Relaxed structures from a DFT study of interstitial Li at the threading mixed (a+c) dislocation in GaN (P63mc)

They can include metastable forms and reference structures, such as a clean host or a free molecule. Learned potentials proposed many of the starting structures, and made any amorphous part.

The defect in the dipole's cell (Ga336LiN336, charge -3), relaxed in r2SCAN:
673
Lattice="19.2073 -19.3712 2.4399 18.9034 19.3712 -3.2153 0 0 10.3674" pbc="T T T"
N 21.724 9.214 -1.755
N 16.986 11.99 -1.832
N 23.354 11.991 -1.769
N 20.192 11.981 -1.724
Ga 13.69 10.164 -1.59
N 15.589 14.828 -1.639
N 18.784 14.767 -1.587
N 21.955 14.757 -1.599
Ga 28.05 7.449 -1.491
Ga 26.459 10.162 -1.353
N 20.655 17.534 -1.384
N 17.488 17.57 -1.358
Ga 16.902 10.114 -1.262
Ga 15.374 12.94 -1.26
Ga 24.922 7.422 -1.186
Ga 23.308 10.155 -1.158
Ga 24.95 12.913 -1.163
Ga 26.635 4.712 -1.118
Ga 18.551 7.347 -1.125
Ga 21.765 7.386 -1.068
Ga 20.122 10.128 -1.124
Ga 18.593 12.894 -1.082
Ga 21.789 12.902 -1.058
Ga 17.116 4.549 -0.994
Ga 20.358 4.61 -0.893
Ga 23.527 4.645 -0.929
Ga 17.205 15.692 -0.89
Ga 20.394 15.669 -0.886
Ga 28.61 2.073 -0.798
Ga 25.469 1.908 -0.705
Ga 19.105 18.449 -0.656
Ga 35.385 1.016 -0.562
Ga 32.224 1.262 -0.578
Ga 16 1.728 -0.566
Ga 19.152 1.819 -0.599
Ga 22.312 1.862 -0.631
Ga 30.363 -0.551 -0.516
Ga 24.223 -0.893 -0.355
Ga 27.384 -0.825 -0.399
N 7.046 4.637 -0.307
N 32.573 4.79 -0.346
N 10.287 4.585 -0.172
Ga 12.859 0.566 -0.134
Ga 34.175 3.793 -0.083
N 8.83 7.386 -0.113
Ga 9.883 0.847 0.01
Ga 6.738 0.911 0.036
N 10.493 10.174 0.026
Ga 3.581 0.918 0.07
Ga 29.616 -3.637 0.201
N 12.09 7.347 0.159
Ga 16.786 -3.796 0.324
Ga 5.432 3.692 0.256
Ga 8.628 3.668 0.298
N 13.569 4.479 0.256
N 29.566 4.795 0.286
N 31.474 -4.38 0.437
Ga 7.195 6.462 0.421
N 27.989 7.47 0.449
N 13.73 10.162 0.387
Ga 11.876 3.603 0.482
Ga 10.416 6.417 0.583
N 15.339 7.277 0.564
N 26.414 10.183 0.591
Ga 31.33 -6.315 0.719
N 12.214 -4.766 0.744
Ga 31.199 4.066 0.74
N 16.926 10.127 0.705
N 15.382 12.969 0.711
Ga 15.394 -6.579 0.847
N 26.611 4.689 0.824
N 18.577 7.333 0.839
N 24.903 7.418 0.76
Ga 12.07 9.207 0.813
N 20.126 10.136 0.833
N 23.289 10.166 0.792
N 24.904 12.944 0.785
N 10.652 -7.435 0.902
Ga 13.65 6.292 0.944
Ga 29.613 6.6 0.903
N 21.772 7.377 0.886
N 18.584 12.918 0.878
N 21.762 12.927 0.896
N 17.192 4.498 0.973
N 23.543 4.625 1.021
Ga 13.845 -9.266 1.09
N 33.531 -1.646 1.133
N 20.398 4.583 1.065
Ga 28.025 9.273 1.079
Ga 13.701 12.03 1.051
N 17.145 15.73 1.064
N 20.344 15.706 1.068
Ga 13.851 -4.013 1.195
N 28.655 2 1.153
Ga 15.277 9.161 1.172
N 7.562 -7.39 1.254
N 9.236 -4.669 1.28
Ga 33.147 -3.562 1.311
N 22.343 1.832 1.325
N 25.497 1.877 1.251
Ga 26.511 6.53 1.328
N 19.056 18.495 1.297
Ga 12.284 -6.572 1.352
N 30.319 -0.565 1.419
N 35.374 1.036 1.395
N 32.24 1.329 1.363
N 16.047 1.592 1.398
N 19.187 1.771 1.36
Ga 28.209 3.829 1.415
Ga 16.954 6.392 1.417
Ga 18.51 9.199 1.421
Ga 24.886 9.248 1.36
Ga 16.931 11.984 1.391
Ga 10.698 -9.236 1.518
N 6.177 -4.613 1.515
N 27.352 -0.849 1.548
Ga 23.378 6.48 1.533
Ga 21.721 9.225 1.475
Ga 20.163 11.976 1.502
Ga 23.348 11.99 1.465
Ga 15.416 14.817 1.509
N 11.197 -1.985 1.563
N 24.228 -0.924 1.599
Ga 20.194 6.451 1.566
Ga 18.716 14.744 1.626
Ga 21.919 14.744 1.628
N 8.06 -1.856 1.687
N 14.751 -1.389 1.71
N 17.907 -1.078 1.735
N 21.075 -0.969 1.656
Ga 15.712 3.467 1.687
Ga 25.149 3.734 1.682
Ga 9.174 -6.503 1.797
N 4.908 -1.837 1.779
Ga 35.171 -0.855 1.84
N 12.842 0.574 1.798
Ga 18.85 3.65 1.774
Ga 22.016 3.697 1.777
Ga 20.615 17.512 1.84
Ga 10.842 -3.82 1.86
N 22.995 -3.712 1.906
N 26.166 -3.675 1.88
Ga 32.132 -0.608 1.943
N 34.145 3.866 1.85
Ga 17.44 17.535 1.867
N 19.857 -3.757 2.012
N 3.596 0.938 2.025
N 6.752 0.933 1.99
N 9.889 0.875 1.961
Ga 23.969 0.949 2.029
Ga 27.149 1.03 1.956
Ga 30.353 1.421 2.019
N 23.058 -14.725 2.121
N 24.792 -6.467 2.119
Ga 7.78 -3.71 2.147
N 29.394 -3.577 2.136
Ga 17.691 0.808 2.139
Ga 20.813 0.908 2.084
N 19.906 -14.71 2.209
N 24.807 -11.974 2.226
N 23.252 -9.23 2.235
N 21.607 -6.492 2.168
N 28.026 -6.442 2.22
Ga 33.853 2.01 2.168
N 5.447 3.71 2.212
N 21.621 -11.978 2.266
N 26.46 -9.214 2.268
N 16.761 -3.888 2.261
Ga 4.652 -3.694 2.28
Ga 25.857 -1.797 2.311
Ga 29.008 -1.674 2.26
Ga 14.663 0.575 2.273
N 8.652 3.693 2.259
N 16.789 -14.647 2.414
N 18.471 -11.965 2.445
N 20.083 -9.248 2.356
N 18.464 -6.541 2.373
Ga 19.55 -1.891 2.44
Ga 22.701 -1.842 2.357
Ga 12.866 -1.373 2.403
Ga 9.705 -0.999 2.38
N 11.911 3.593 2.437
N 7.203 6.471 2.38
Ga 16.386 -2.038 2.545
Ga 3.362 -0.926 2.517
Ga 6.529 -0.932 2.458
Ga 19.632 -18.444 2.567
N 16.932 -9.257 2.63
Ga 24.615 -4.592 2.605
Ga 27.794 -4.548 2.637
N 31.077 3.771 2.557
N 10.445 6.432 2.55
Ga 21.476 -15.683 2.739
N 31.33 -6.407 2.673
Ga 21.467 -4.627 2.669
Ga 11.558 1.713 2.681
Ga 5.213 1.846 2.714
Ga 8.384 1.819 2.705
Ga 23.215 -12.91 2.843
N 15.335 -11.932 2.774
Ga 23.221 -7.377 2.812
Ga 26.418 -7.347 2.837
N 15.336 -6.565 2.784
Ga 2.051 1.844 2.759
N 29.55 6.541 2.841
N 12.102 9.204 2.788
Ga 18.35 -15.66 2.871
Ga 21.688 -10.154 2.928
Ga 24.859 -10.134 2.879
Ga 20.078 -7.411 2.944
Ga 18.375 -4.685 2.86
Ga 7.079 4.605 2.919
Ga 32.679 4.688 2.9
N 13.734 6.329 2.918
Ga 20.062 -12.914 2.952
Ga 28.065 -10.132 2.98
N 13.785 -9.239 3.029
N 13.726 -3.788 3.024
Ga 10.335 4.536 3.048
N 27.977 9.244 3.019
N 13.712 12.068 3.017
Ga 18.547 -10.161 3.126
Ga 29.649 -7.324 3.065
Ga 8.828 7.356 3.11
N 15.314 9.18 3.146
Ga 16.939 -12.88 3.2
N 12.206 -11.893 3.222
Ga 16.963 -7.44 3.245
Ga 31.227 -4.489 3.181
N 12.214 -6.527 3.292
Ga 15.312 -4.725 3.341
N 33.059 -3.568 3.321
N 26.457 6.488 3.271
N 24.861 9.232 3.306
Ga 10.438 10.129 3.262
N 28.109 3.742 3.352
N 16.99 6.376 3.385
Ga 12.078 7.303 3.374
N 18.53 9.203 3.383
N 21.72 9.217 3.429
N 16.954 12.017 3.358
N 23.35 11.992 3.415
Ga 15.412 -10.141 3.465
N 10.64 -9.206 3.459
Ga 13.734 4.436 3.543
Ga 29.71 4.744 3.53
N 20.19 6.43 3.523
N 23.347 6.451 3.483
N 20.183 11.986 3.46
N 15.523 14.91 3.503
Ga 13.832 -12.801 3.621
N 15.583 3.501 3.607
N 25.081 3.686 3.628
Ga 13.674 10.165 3.602
N 18.776 14.772 3.583
N 21.95 14.759 3.581
Ga 13.839 -7.443 3.688
N 9.11 -6.464 3.74
N 18.799 3.616 3.729
N 21.966 3.655 3.731
Ga 28.049 7.449 3.693
N 10.74 -3.739 3.795
N 35.11 -0.825 3.786
Ga 15.292 7.29 3.776
Ga 26.458 10.162 3.831
N 20.656 17.538 3.795
N 17.496 17.592 3.825
Ga 12.267 -10.106 3.89
N 32.09 -0.601 3.881
N 27.072 0.991 3.915
Ga 16.889 10.13 3.92
Ga 15.34 13.004 3.92
Ga 12.357 -4.724 3.991
N 20.757 0.858 4.037
N 23.902 0.901 3.984
N 30.285 1.324 3.957
Ga 24.921 7.423 3.998
Ga 23.306 10.156 4.026
Ga 24.949 12.913 4.02
Ga 10.714 -7.415 4.147
N 7.708 -3.662 4.093
N 17.63 0.779 4.085
N 33.841 2.084 4.115
Ga 26.632 4.715 4.065
Ga 18.546 7.353 4.058
Ga 21.762 7.389 4.116
Ga 20.117 10.132 4.058
Ga 18.584 12.903 4.102
Ga 21.786 12.904 4.125
N 4.594 -3.654 4.231
N 28.896 -1.7 4.207
N 14.629 0.553 4.205
Ga 17.108 4.552 4.188
N 22.634 -1.893 4.311
N 25.78 -1.843 4.269
Ga 33.457 -1.788 4.335
N 12.816 -1.309 4.337
N 9.641 -0.953 4.338
Ga 20.352 4.614 4.29
Ga 23.521 4.649 4.254
Ga 17.216 15.71 4.272
Ga 20.395 15.672 4.292
N 19.491 -1.946 4.394
N 6.466 -0.887 4.413
Ga 28.596 2.078 4.381
N 19.641 -18.421 4.523
Ga 7.585 -7.387 4.495
Ga 9.264 -4.689 4.524
N 16.381 -2.116 4.494
N 3.307 -0.884 4.47
Ga 25.45 1.921 4.476
Ga 19.117 18.458 4.53
N 21.388 -4.676 4.619
N 24.518 -4.638 4.561
N 27.604 -4.622 4.572
Ga 35.339 0.966 4.607
Ga 32.203 1.238 4.599
Ga 15.993 1.733 4.618
N 11.487 1.783 4.639
Ga 19.144 1.822 4.585
Ga 22.3 1.867 4.553
N 21.485 -15.665 4.692
Ga 30.306 -0.545 4.686
N 1.999 1.887 4.712
N 5.163 1.887 4.668
N 8.333 1.863 4.661
N 18.344 -15.639 4.819
N 23.213 -12.9 4.797
N 24.848 -10.139 4.835
N 23.179 -7.403 4.765
N 26.385 -7.377 4.798
N 18.287 -4.748 4.803
Ga 6.165 -4.625 4.751
Ga 11.151 -2.061 4.797
Ga 24.183 -0.884 4.828
Ga 27.291 -0.779 4.787
N 32.576 4.785 4.836
N 20.046 -12.904 4.901
N 21.662 -10.159 4.878
N 28.059 -10.155 4.945
N 20.021 -7.438 4.891
Ga 8.031 -1.882 4.915
Ga 14.725 -1.279 4.949
Ga 21.038 -0.924 4.884
N 7.043 4.64 4.878
N 29.594 -7.413 5.022
N 30.643 -4.664 4.975
Ga 29.061 -3.505 5.026
Ga 4.877 -1.856 5.008
Ga 17.874 -0.994 4.958
N 10.282 4.59 5.012
N 16.906 -12.863 5.141
N 18.506 -10.167 5.071
Ga 22.938 -3.678 5.141
Ga 26.051 -3.638 5.136
Ga 12.855 0.568 5.051
Ga 34.17 3.774 5.099
N 8.832 7.398 5.076
N 16.888 -7.475 5.187
Ga 19.829 -3.711 5.248
Ga 9.879 0.848 5.194
Ga 6.733 0.912 5.22
N 10.494 10.212 5.232
Ga 18.106 -17.503 5.29
Ga 24.761 -6.443 5.343
N 15.19 -4.815 5.28
Ga 3.571 0.917 5.253
N 12.09 7.361 5.343
Ga 19.952 -14.756 5.446
Ga 23.096 -14.756 5.353
N 15.354 -10.161 5.406
Ga 21.599 -6.466 5.401
Ga 27.963 -6.398 5.442
Ga 5.429 3.693 5.44
N 13.554 4.49 5.434
Ga 21.652 -11.994 5.501
Ga 24.823 -11.987 5.454
Ga 23.258 -9.224 5.466
Ga 26.448 -9.212 5.492
Ga 16.776 -3.795 5.509
Ga 8.625 3.671 5.482
N 29.569 4.796 5.467
N 13.767 -12.839 5.56
Ga 20.108 -9.241 5.594
N 13.762 -7.482 5.627
Ga 18.481 -6.51 5.615
Ga 7.197 6.468 5.607
N 27.991 7.469 5.633
N 13.728 10.198 5.573
Ga 16.859 -14.709 5.655
Ga 18.522 -11.988 5.685
Ga 11.87 3.607 5.667
N 15.334 7.286 5.748
N 12.204 -10.137 5.828
Ga 31.158 -6.478 5.771
Ga 10.417 6.425 5.767
N 26.416 10.181 5.775
Ga 16.979 -9.265 5.873
N 12.211 -4.766 5.928
Ga 31.202 4.064 5.922
N 24.903 7.418 5.944
N 16.929 10.129 5.885
N 15.409 13.012 5.89
Ga 15.402 -11.97 6.016
Ga 15.39 -6.58 6.031
N 26.609 4.692 6.006
N 18.575 7.333 6.022
Ga 12.071 9.228 5.996
N 20.129 10.132 6.015
N 23.291 10.164 5.976
N 24.909 12.942 5.968
N 10.65 -7.435 6.085
Ga 13.647 6.298 6.129
Ga 29.615 6.6 6.086
N 21.772 7.376 6.07
N 18.602 12.917 6.063
N 21.771 12.925 6.079
N 17.189 4.498 6.156
N 20.397 4.583 6.248
N 23.541 4.627 6.205
Ga 13.684 12.095 6.204
N 20.403 15.71 6.247
N 17.312 15.75 6.23
Ga 13.843 -9.267 6.274
N 33.577 -1.565 6.294
N 28.654 2.01 6.333
Ga 28.026 9.272 6.262
N 7.56 -7.39 6.438
Ga 13.847 -4.013 6.381
N 25.49 1.886 6.434
Ga 15.275 9.175 6.356
Ga 12.276 -11.933 6.465
Ga 12.282 -6.573 6.536
N 9.234 -4.669 6.464
N 32.24 1.368 6.534
N 19.186 1.771 6.544
N 22.34 1.833 6.509
Ga 26.511 6.531 6.511
Ga 24.888 9.247 6.543
N 19.101 18.51 6.482
N 30.325 -0.53 6.608
N 35.384 1.078 6.562
N 16.047 1.592 6.582
Ga 28.21 3.837 6.597
Ga 16.952 6.393 6.6
Ga 18.512 9.198 6.604
Ga 16.94 11.982 6.565
Ga 23.355 11.986 6.648
Ga 10.697 -9.237 6.701
N 6.175 -4.613 6.697
Ga 31.042 -3.982 6.728
N 11.196 -1.984 6.747
N 27.327 -0.81 6.732
Ga 20.193 6.45 6.749
Ga 23.377 6.48 6.717
Ga 21.724 9.222 6.659
Ga 20.173 11.968 6.685
N 21.072 -0.969 6.841
N 24.22 -0.92 6.782
Ga 18.808 14.739 6.818
Ga 21.953 14.74 6.814
Ga 15.677 14.828 6.777
Ga 33.349 -3.385 6.913
N 8.059 -1.855 6.871
N 14.749 -1.39 6.894
N 17.905 -1.079 6.919
Ga 15.713 3.465 6.879
Ga 25.146 3.739 6.868
Ga 9.172 -6.503 6.98
Ga 10.84 -3.82 7.043
N 29.202 -3.434 6.972
N 4.908 -1.836 6.962
Ga 35.207 -0.797 7.023
N 12.841 0.574 6.982
Ga 18.849 3.65 6.958
Ga 22.015 3.698 6.962
N 34.146 3.879 7.033
Ga 20.643 17.513 7.027
Ga 17.493 17.551 7.047
N 22.99 -3.711 7.096
N 26.16 -3.662 7.097
Ga 32.147 -0.569 7.123
N 9.888 0.876 7.144
N 18.052 -17.456 7.24
N 19.854 -3.759 7.198
N 3.598 0.941 7.207
N 6.752 0.935 7.173
Ga 23.968 0.952 7.214
Ga 27.143 1.057 7.151
Ga 30.364 1.462 7.212
N 23.053 -14.726 7.306
N 24.788 -6.461 7.301
Ga 7.779 -3.709 7.33
Ga 17.691 0.807 7.323
Ga 20.812 0.908 7.269
N 19.895 -14.721 7.393
N 24.808 -11.97 7.411
N 23.252 -9.229 7.42
N 21.605 -6.493 7.353
N 28.027 -6.381 7.41
N 16.759 -3.889 7.446
Ga 28.991 -1.603 7.45
Ga 33.859 2.025 7.356
N 5.451 3.715 7.396
N 8.653 3.696 7.443
N 21.618 -11.982 7.451
N 20.082 -9.25 7.54
N 26.465 -9.198 7.454
Ga 4.651 -3.694 7.461
Ga 22.701 -1.84 7.545
Ga 25.856 -1.783 7.505
Ga 14.663 0.575 7.456
N 16.781 -14.658 7.597
N 18.469 -11.971 7.629
N 18.463 -6.543 7.557
Ga 19.549 -1.892 7.625
Ga 12.865 -1.372 7.587
Ga 9.704 -0.998 7.564
Ga 6.529 -0.931 7.641
N 11.908 3.593 7.62
N 7.214 6.486 7.566
N 31.307 -6.267 7.746
Ga 16.385 -2.039 7.729
Ga 3.365 -0.924 7.7
N 31.074 3.775 7.74
N 10.45 6.439 7.734
Ga 19.613 -18.453 7.751
N 16.932 -9.259 7.814
Ga 24.622 -4.588 7.799
Ga 21.471 -15.686 7.923
Ga 21.466 -4.628 7.856
Ga 27.869 -4.489 7.864
Ga 11.557 1.715 7.864
Ga 2.055 1.849 7.942
Ga 5.215 1.85 7.897
Ga 8.384 1.821 7.889
Ga 23.215 -12.909 8.027
N 15.335 -11.936 7.958
Ga 23.223 -7.375 7.995
Ga 26.431 -7.323 8.013
N 15.336 -6.567 7.968
Ga 18.374 -4.686 8.044
N 29.551 6.542 8.024
N 12.12 9.211 7.968
Ga 18.337 -15.678 8.051
Ga 20.058 -12.92 8.135
Ga 21.688 -10.155 8.112
Ga 24.864 -10.126 8.062
Ga 20.078 -7.413 8.128
Ga 7.083 4.614 8.102
Ga 32.678 4.692 8.085
N 13.736 6.328 8.104
Ga 28.073 -10.11 8.173
N 13.786 -9.241 8.213
Ga 29.703 -7.236 8.244
N 13.727 -3.79 8.209
Ga 10.336 4.541 8.231
N 27.978 9.244 8.203
N 13.762 12.06 8.199
Ga 18.547 -10.165 8.31
Ga 8.843 7.381 8.291
N 15.327 9.172 8.328
Ga 16.937 -12.888 8.383
N 12.208 -11.895 8.405
Ga 16.963 -7.442 8.428
Ga 10.492 10.198 8.428
N 12.216 -6.529 8.475
Ga 15.313 -4.727 8.525
N 28.112 3.74 8.536
N 26.458 6.487 8.455
N 24.863 9.231 8.49
Ga 15.412 -10.144 8.649
N 10.641 -9.208 8.642
N 16.994 6.371 8.568
Ga 12.081 7.309 8.556
N 18.54 9.193 8.566
Ga 13.743 4.433 8.728
Ga 29.708 4.746 8.716
N 20.194 6.425 8.707
N 23.35 6.448 8.668
Ga 13.834 -12.805 8.804
N 33.549 -3.355 8.777
N 15.594 3.494 8.8
N 25.087 3.68 8.814
Ga 13.84 -7.445 8.871
N 9.113 -6.465 8.923
N 18.806 3.613 8.914
N 21.972 3.652 8.915
Li 32.034 -4.521 8.989
N 10.744 -3.74 8.978
N 35.222 -0.724 8.971
Ga 15.297 7.286 8.958
Ga 12.269 -10.108 9.073
N 32.159 -0.558 9.054
N 27.098 0.976 9.109
N 30.309 1.342 9.149
Ga 12.358 -4.726 9.174
N 20.767 0.855 9.222
N 23.918 0.894 9.17
Ga 10.716 -7.416 9.33
N 7.717 -3.663 9.275
N 17.638 0.775 9.27
N 33.863 2.108 9.307
N 4.616 -3.654 9.412
N 29.009 -1.761 9.403
N 14.634 0.55 9.388
N 22.665 -1.893 9.499
N 25.839 -1.843 9.459
N 12.82 -1.31 9.521
N 9.646 -0.953 9.522
N 19.507 -1.947 9.579
Ga 33.604 -1.65 9.556
N 6.475 -0.886 9.596
N 19.644 -18.412 9.706
Ga 7.588 -7.389 9.679
Ga 9.27 -4.69 9.708
N 16.388 -2.116 9.679
N 3.327 -0.88 9.653
N 21.43 -4.669 9.806
N 24.629 -4.622 9.755
N 27.965 -4.54 9.847
N 11.491 1.782 9.823
N 8.337 1.862 9.845
N 21.489 -15.66 9.875
Ga 6.179 -4.627 9.935
N 2.014 1.894 9.895
N 5.17 1.888 9.851
N 18.349 -15.626 9.998
N 23.22 -12.893 9.981
N 24.865 -10.124 10.019
N 23.205 -7.389 9.95
N 26.437 -7.343 9.978
N 18.304 -4.745 9.988
Ga 11.154 -2.062 9.98
N 20.051 -12.898 10.083
N 21.671 -10.152 10.062
N 28.094 -10.111 10.136
N 20.034 -7.433 10.075
Ga 8.038 -1.883 10.098
Ga 14.73 -1.28 10.133
Ga 17.884 -0.997 10.142
Ga 21.058 -0.929 10.067
N 29.742 -7.279 10.226
Ga 4.89 -1.856 10.192
N 16.909 -12.857 10.324
N 18.511 -10.162 10.254
Ga 23 -3.679 10.32
Ga 26.221 -3.635 10.297
N 16.894 -7.472 10.37
Ga 19.853 -3.711 10.43
Ga 18.115 -17.485 10.471
Ga 23.099 -14.751 10.536
Ga 24.797 -6.434 10.529
N 15.198 -4.814 10.464
Ga 19.957 -14.749 10.628
Ga 24.831 -11.977 10.637
N 15.356 -10.159 10.589
Ga 23.269 -9.215 10.649
Ga 21.616 -6.463 10.585
Ga 28.039 -6.396 10.626
N 13.767 -12.837 10.743
Ga 21.657 -11.988 10.684
Ga 26.467 -9.192 10.676
Ga 16.861 -14.702 10.839
Ga 20.114 -9.237 10.777
N 13.765 -7.48 10.81
Ga 18.489 -6.508 10.798
Ga 18.525 -11.984 10.868
N 12.206 -10.136 11.012
Ga 16.982 -9.264 11.056
Ga 15.403 -11.968 11.199
Ga 12.276 -11.931 11.649
N 18.085 -17.423 12.425
